Relaxed surfaces of Si2LiCu3ZnS7 (Cc)

Miller indices refer to the conventional cell with roughly a = 6.4 Å, b = 26.3 Å, c = 6.3 Å, beta = 107.7°. A slab's termination, or an adsorbate's site, needn't be the most stable one. Unless it was free, the lattice is the bulk crystal's, which may come from another functional.

A (130) slab (18 Cu, 6 Li, 42 S, 12 Si and 6 Zn atoms), relaxed in r2SCAN with the first 33 atoms held:
84
Lattice="6.2972 0 0 -2.7011 16.0986 0 0 0 28.6976" pbc="T T F"
Li -0.429 10.875 11.548
S 4.599 3.909 11.63
Li 1.819 15.479 12.069
S 0.551 8.627 12.224
Cu 0.474 4.294 12.359
S 2.832 13.406 12.578
Cu 2.73 9.15 12.712
S 1.413 2.3 12.844
Cu -1.337 14.082 13.032
S 3.839 7.148 13.239
Zn 3.601 2.715 13.428
S -0.209 12.129 13.584
Si -0.342 7.644 13.841
S 4.74 0.821 13.977
S 0.691 5.726 14.211
Si 1.825 12.482 14.17
Si 0.477 1.239 14.519
S 2.761 10.535 14.55
S -1.217 15.518 14.801
Si 2.806 6.106 14.892
Zn -1.349 10.928 15.149
S 3.7 4.242 15.22
S -0.351 8.819 15.607
Cu 0.911 15.695 15.596
Cu -0.419 4.506 15.884
S 1.854 13.628 15.947
S 0.506 2.477 16.233
Cu 1.822 9.359 16.232
Li -2.23 14.29 16.547
S 2.798 7.324 16.629
Li 2.719 2.795 17.068
S -1.249 12.042 17.223
Cu 4.97 7.709 17.358
S 2.242 5.103 7.078
S 4.392 9.952 7.451
S 0.437 14.817 7.656
Li 2.645 11.492 7.993
S 5.658 3.707 8.232
Cu 4.152 5.425 8.174
Cu 2.542 0.655 8.299
S 1.523 8.582 8.448
Cu 0.047 10.26 8.469
Si 1.431 4.373 8.776
Zn 2.371 15.238 8.819
S 3.77 13.471 8.851
Si 3.528 9.005 9.094
S 2.5 2.455 9.4
Si -0.486 13.857 9.406
S 4.545 7.127 9.538
S 0.6 12.044 9.655
Si 4.637 2.753 9.884
S 5.535 0.847 10.227
Zn 0.442 7.521 10.153
S 1.421 5.434 10.625
Cu 2.703 12.262 10.628
Cu 1.431 1.021 10.922
S 3.609 10.178 10.882
S -0.395 15.05 11.15
Cu 3.6 5.942 11.223
S 3.757 0.74 17.586
S -0.353 5.716 17.811
Cu 0.935 12.575 17.788
Cu 5.864 1.464 18.088
S 2.016 10.524 18.206
Zn 1.775 6.215 18.549
S -1.975 15.609 18.535
Si 4.103 11.012 18.82
S 2.979 4.295 18.907
S -1.112 9.14 19.151
Si 0.05 15.965 19.223
Si 5.01 4.76 19.549
S 0.963 14.013 19.621
Zn 3.22 14.06 19.684
S -0.351 2.872 19.873
Cu 1.864 2.764 20.048
Si 1.002 9.544 19.992
S 1.824 7.639 20.342
Cu 4.044 7.64 20.338
S 4.019 12.143 20.59
Cu -0.048 12.346 20.627
S 2.612 0.899 21.042
S 5.043 5.884 21.261
Li 4.333 2.404 21.445
S 0.949 10.672 21.662

A (010) slab (6 Cu, 2 Li, 14 S, 4 Si and 2 Zn atoms), relaxed in r2SCAN:
28
Lattice="6.2972 0 0 -1.8008 6.0541 0 0 0 25.7106" pbc="T T F"
S 3.412 2.202 6.791
S -0.93 5.173 7.063
Cu 2.829 0.169 7.608
Si 4.968 3.215 7.733
S 0.244 2.384 8.837
Cu 2.684 3.013 8.815
Zn 0.05 0.085 9.094
S 2.378 5.3 9.145
S 3.261 2.133 10.874
Si 3.227 0.007 10.963
S -0.62 5.412 10.981
Li -0.794 3.006 11.084
S 2.436 5.287 12.63
Cu 2.326 3.014 12.781
Cu -1.723 6.041 12.93
S 0.188 2.26 13.081
Li 1.454 6.033 14.627
S 3.429 2.385 14.73
Si -0.822 3.034 14.747
S -0.788 5.16 14.837
S 0.13 2.273 16.566
Zn 2.298 3.113 16.617
S 2.492 5.411 16.874
Cu -1.365 6.04 16.896
Si 2.72 0.188 17.977
Cu 5.077 3.196 18.103
S 3.119 2.146 18.647
S -0.637 5.229 18.919

A (130) slab (18 Cu, 6 Li, 42 S, 12 Si and 6 Zn atoms), relaxed in r2SCAN with the first 37 atoms held:
84
Lattice="6.2972 0 0 -2.7011 16.0986 0 0 0 29.4273" pbc="T T F"
Li -0.429 10.875 11.548
S 4.599 3.909 11.63
Li 1.819 15.479 12.069
S 0.551 8.627 12.224
Cu 0.474 4.294 12.359
S 2.832 13.406 12.578
Cu 2.73 9.15 12.712
S 1.413 2.3 12.844
Cu -1.337 14.082 13.032
S 3.839 7.148 13.239
Zn 3.601 2.715 13.428
S -0.209 12.129 13.584
Si -0.342 7.644 13.841
S 4.74 0.821 13.977
S 0.691 5.726 14.211
Si 1.825 12.482 14.17
Si 0.477 1.239 14.519
S 2.761 10.535 14.55
S -1.217 15.518 14.801
Si 2.806 6.106 14.892
Zn -1.349 10.928 15.149
S 3.7 4.242 15.22
S -0.351 8.819 15.607
Cu 0.911 15.695 15.596
Cu -0.419 4.506 15.884
S 1.854 13.628 15.947
S 0.506 2.477 16.233
Cu 1.822 9.359 16.232
Li -2.23 14.29 16.547
S 2.798 7.324 16.629
Li 2.719 2.795 17.068
S -1.249 12.042 17.223
Cu 4.97 7.709 17.358
S 3.732 0.722 17.577
Cu 0.929 12.565 17.711
S -0.388 5.715 17.843
Cu 5.861 1.399 18.031
S 2.256 5.131 7.171
S 4.414 10.015 7.505
S 0.438 14.995 7.767
Li 2.698 11.668 7.903
Cu 4.2 5.394 8.218
S -0.604 3.686 8.285
S 1.535 8.632 8.475
Cu 0.074 10.332 8.522
Si 1.518 4.234 8.827
Zn 2.376 15.281 8.817
S 3.823 13.536 8.917
Si 3.538 9.044 9.114
S 2.539 2.309 9.262
Si -0.411 13.972 9.391
S 4.55 7.152 9.551
S 0.61 12.101 9.727
Si 4.59 2.701 9.866
Zn 0.469 7.451 10.082
S 5.55 0.851 10.293
Cu 2.742 12.299 10.584
S 1.439 5.409 10.651
Cu 1.473 1.069 10.872
S 3.621 10.201 10.928
Cu 3.602 5.922 11.183
S -0.381 15.092 11.216
S 1.991 10.512 18.251
Zn 1.787 6.164 18.435
S -1.954 15.623 18.518
Si 4.111 10.987 18.759
S 2.962 4.263 18.961
S -1.144 9.107 19.172
Si 0.049 16.003 19.232
Si 5.011 4.727 19.553
S 0.958 13.989 19.615
Zn 3.179 14.178 19.663
S -0.389 2.823 19.873
Si 0.971 9.422 19.943
Cu 1.818 2.728 20.069
S 1.813 7.563 20.334
Cu 4.036 7.583 20.352
S 4.164 12.264 20.532
Cu 0.15 12.34 20.795
S 2.608 0.877 21.081
S 5.02 5.836 21.298
Li 4.219 2.543 21.406
Cu 2.506 11.344 21.481
S 0.642 10.414 21.808

A (021) slab (12 Cu, 4 Li, 28 S, 8 Si and 4 Zn atoms), relaxed in r2SCAN with the first 21 atoms held:
56
Lattice="6.3162 0 0 -1.3627 14.599 0 0 0 25.377" pbc="T T F"
Cu 4.507 8.689 10.627
S 2.525 0.244 10.821
Cu 3.634 2.248 11.014
S 0.369 8.453 11.48
Si 1.408 10.403 11.521
S 5.776 1.762 11.63
Li 0.467 3.895 11.767
S 3.443 10.133 12.054
Zn 4.505 12.253 12.22
S 2.694 3.63 12.626
Zn 3.607 5.715 12.566
S 0.405 11.71 12.811
Li 1.365 14.052 13.064
S -0.493 5.627 13.364
Si 0.51 7.459 13.499
Cu 5.895 1.105 13.809
S 3.591 13.58 13.83
S 2.545 7.236 14.053
Cu 3.61 9.26 14.201
S 1.721 0.96 14.58
Si 2.768 2.778 14.595
S 4.393 6.081 7.065
Zn 5.476 7.942 7.626
S 1.401 8.026 7.745
Si 2.249 10.012 7.679
S 0.463 1.318 8.234
Li 4.451 1.542 8.314
S 4.312 9.696 8.505
Cu 1.176 3.35 8.831
Si 4.465 5.305 8.993
S 3.411 3.453 9.052
Cu -0.871 11.43 9.193
S 1.318 11.179 9.491
S 0.16 5.094 9.699
Cu 1.345 7.027 9.777
Cu 2.249 13.15 9.976
S 4.46 13.204 10.078
Si 0.507 0.572 10.195
S 3.502 6.649 10.448
S -0.51 8.79 14.886
Cu 0.417 10.93 14.976
S 4.829 2.608 15.152
Cu -0.307 4.576 15.478
S 2.612 10.733 15.6
Si 3.7 12.626 15.799
S 1.8 3.992 16.052
Cu 0.772 13.993 16.099
Cu 2.655 6.08 16.167
S -0.629 12.301 16.42
Li 5.545 1.022 16.72
S 4.824 5.918 16.858
Si -0.513 7.779 16.979
S 2.718 13.833 17.191
Zn 2.916 9.182 17.256
S 1.5 7.462 17.61
S 4.929 9.186 18.218

A (041) slab (18 Cu, 6 Li, 42 S, 12 Si and 6 Zn atoms), relaxed in r2SCAN with the first 30 atoms held:
84
Lattice="6.3162 0 0 0.4326 17.9562 0 0 0 27.4673" pbc="T T F"
Cu 6.303 9.085 11.461
S 0.866 16.82 11.538
S 4.489 3.657 11.815
Cu 4.043 13.93 11.794
Cu 1.374 0.891 12.168
S 2.164 8.6 12.2
Zn 5.403 5.661 12.396
S 6.238 13.548 12.373
Si 3.203 10.443 12.836
S 3.516 0.518 12.859
S 1.302 5.333 13.129
Si 0.941 15.349 13.1
S 5.238 10.023 13.261
Si 4.564 2.244 13.429
S 2.958 14.885 13.529
Si 2.305 7.036 13.818
S 0.265 1.862 13.932
Zn 6.301 11.991 14.068
S 4.341 6.653 14.277
Cu 4.067 16.733 14.325
S 2.2 11.293 14.464
Cu 1.35 3.68 14.716
S 6.209 16.082 14.764
Cu 5.405 8.535 15.038
S 3.545 3.14 15.151
Li 3.16 13.446 15.422
Li 0.467 0.115 15.546
S 1.266 7.846 15.592
Cu 4.507 5.028 15.929
S 5.387 12.762 16.007
S 2.112 2.95 6.944
S 6.166 7.75 7.333
S 1.86 17.629 7.654
Cu 5.764 0.368 8.03
S 3.854 12.651 8.004
Cu 3.066 4.55 8.102
S 5.289 4.584 8.225
Zn 0.915 9.297 8.447
Si 2.2 1.569 8.462
S 3.181 9.339 8.549
S 0.621 14.268 8.494
Si 6.272 6.308 8.861
S 4.168 1.099 9.198
Si 4.972 14.034 9.183
Si 4.053 11.036 9.372
Zn 1.604 16.204 9.418
S 1.978 5.938 9.493
Cu 5.429 2.93 9.732
S 6.129 10.752 9.882
S 3.852 15.509 10.094
Cu 3.136 7.736 10.173
S 1.186 2.148 10.274
Cu 0.434 12.9 10.296
S 5.312 7.192 10.699
Li 4.971 17.545 10.941
Li 2.24 4.108 10.999
S 3.032 11.834 11.186
Cu 2.195 9.854 16.202
S 3.101 17.465 16.352
S 0.376 4.554 16.594
Cu 6.277 14.829 16.628
S 4.402 9.558 16.831
Zn 3.536 1.578 16.862
Si 1.405 6.337 17.244
S 2.095 14.352 17.392
S 5.75 1.324 17.581
Si 5.495 11.315 17.581
S 3.439 5.949 17.786
Zn 4.936 7.659 17.826
S 1.225 10.87 17.987
Si 3.164 16.109 18.028
Si 0.315 3.092 18.392
Cu 2.744 12.513 18.377
S 5.208 15.735 18.47
S 2.402 2.639 18.717
Cu 6.63 17.452 18.746
S 0.511 7.203 18.936
Cu 3.903 4.205 19.076
Li 1.997 9.045 19.069
Li 6.322 13.796 19.135
S 4.646 11.952 19.366
Cu 2.036 0.734 19.561
S 2.14 16.631 19.85
S 5.82 3.912 20.074
